Relaxed structures from a DFT study of these cases:
- Mo in place of one W atom in the top plane of the W(110) surface
- Mo in place of one W atom 2.2 Å below the W(110) surface
- Mo in place of one W atom 4.4 Å below the W(110) surface

They can include metastable forms, forms that only their symmetry keeps from distorting, and reference structures, such as a clean host or a free molecule. Many lattices were held, and may come from another functional. Learned potentials proposed many of the starting structures, and made any amorphous part.

A slab (1 Mo and 47 W atoms), relaxed in rev-vdW-DF2 with the first 16 atoms held:
48
Lattice="7.7703 0 0 -2.5901 7.3259 0 0 0 24.7" pbc="T T F"
W 0 0 5.5
W 2.59 0.916 5.5
W 5.18 1.831 5.5
W 0 2.747 5.5
W 2.59 3.663 5.5
W 5.18 4.579 5.5
W 0 5.494 5.5
W 2.59 6.41 5.5
W 3.885 0 7.743
W 6.475 0.916 7.743
W 1.295 1.831 7.743
W 3.885 2.747 7.743
W -1.295 3.663 7.743
W 1.295 4.579 7.743
W 3.885 5.494 7.743
W -1.295 6.41 7.743
W 0 0 9.989
W 2.59 0.915 9.989
W 5.18 1.831 9.989
W 0 2.747 9.989
W 2.59 3.663 9.989
W 5.18 4.579 9.989
W 0 5.494 9.989
W 2.59 6.41 9.989
W 3.884 0 12.228
W 6.476 0.915 12.229
W 1.295 1.831 12.228
W 3.885 2.747 12.227
W -1.295 3.663 12.228
W 1.294 4.579 12.229
W 3.886 5.494 12.228
W -1.295 6.41 12.231
W 2.588 0.913 14.48
W 5.18 1.831 14.479
W 0 2.747 14.478
W 2.59 3.662 14.479
W 5.182 4.581 14.48
W -0.001 5.495 14.485
W 2.59 6.41 14.478
W -2.59 7.325 14.485
W 6.466 0.921 16.643
W 1.289 1.831 16.638
W 3.885 2.747 16.645
W -1.29 3.662 16.638
W 1.303 4.572 16.643
W 3.883 5.499 16.638
W 1.297 7.32 16.638
Mo -1.295 6.41 16.662

A slab (1 Mo and 47 W atoms), relaxed in rev-vdW-DF2 with the first 16 atoms held:
48
Lattice="7.7703 0 0 -2.5901 7.3259 0 0 0 24.7" pbc="T T F"
W 0 0 5.5
W 2.59 0.916 5.5
W 5.18 1.831 5.5
W 0 2.747 5.5
W 2.59 3.663 5.5
W 5.18 4.579 5.5
W 0 5.494 5.5
W 2.59 6.41 5.5
W 3.885 0 7.743
W 6.475 0.916 7.743
W 1.295 1.831 7.743
W 3.885 2.747 7.743
W -1.295 3.663 7.743
W 1.295 4.579 7.743
W 3.885 5.494 7.743
W -1.295 6.41 7.743
W 0 0 9.989
W 2.59 0.916 9.988
W 5.18 1.832 9.989
W 0 2.747 9.989
W 2.59 3.663 9.989
W 5.18 4.579 9.989
W 0 5.494 9.989
W 2.59 6.41 9.989
W 3.885 0 12.228
W 6.475 0.915 12.228
W 1.295 1.831 12.228
W 3.886 2.748 12.228
W -1.296 3.663 12.229
W 1.295 4.578 12.228
W 3.886 5.494 12.229
W -1.296 6.409 12.228
W 2.59 0.915 14.478
W 5.18 1.834 14.479
W 0 2.747 14.478
W 2.593 3.663 14.479
Mo 5.18 4.578 14.48
W -0.002 5.493 14.479
W 2.59 6.41 14.478
W 5.18 7.323 14.479
W 6.476 0.915 16.644
W 1.294 1.832 16.64
W 3.885 2.746 16.646
W 6.474 3.663 16.637
W 1.295 4.578 16.644
W 3.887 5.493 16.637
W -1.294 6.41 16.646
W 1.296 7.324 16.64

A slab (1 Mo and 47 W atoms), relaxed in rev-vdW-DF2 with the first 16 atoms held:
48
Lattice="7.7703 0 0 -2.5901 7.3259 0 0 0 24.7" pbc="T T F"
W 0 0 5.5
W 2.59 0.916 5.5
W 5.18 1.831 5.5
W 0 2.747 5.5
W 2.59 3.663 5.5
W 5.18 4.579 5.5
W 0 5.494 5.5
W 2.59 6.41 5.5
W 3.885 0 7.743
W 6.475 0.916 7.743
W 1.295 1.831 7.743
W 3.885 2.747 7.743
W -1.295 3.663 7.743
W 1.295 4.579 7.743
W 3.885 5.494 7.743
W -1.295 6.41 7.743
W 0.001 -0.001 9.99
W 2.59 0.915 9.989
W 5.18 1.831 9.988
W 0 2.747 9.989
W 2.59 3.663 9.988
W 5.181 4.58 9.989
W -0.001 5.495 9.99
W 2.59 6.41 9.989
W 6.474 0.916 12.226
W 1.295 1.829 12.227
W 3.885 2.747 12.227
W -1.295 3.665 12.227
W 1.296 4.578 12.226
W 3.887 5.495 12.227
Mo -1.295 6.41 12.229
W 1.293 7.325 12.227
W 0 0 14.477
W 2.59 0.916 14.478
W 5.181 1.831 14.478
W 0 2.747 14.477
W 2.59 3.663 14.478
W 5.18 4.578 14.478
W 0 5.494 14.477
W 2.59 6.41 14.477
W 3.886 0 16.643
W 6.477 0.914 16.642
W 1.296 1.831 16.643
W 3.886 2.747 16.644
W -1.295 3.662 16.643
W 1.294 4.579 16.642
W 3.885 5.494 16.643
W -1.295 6.41 16.64
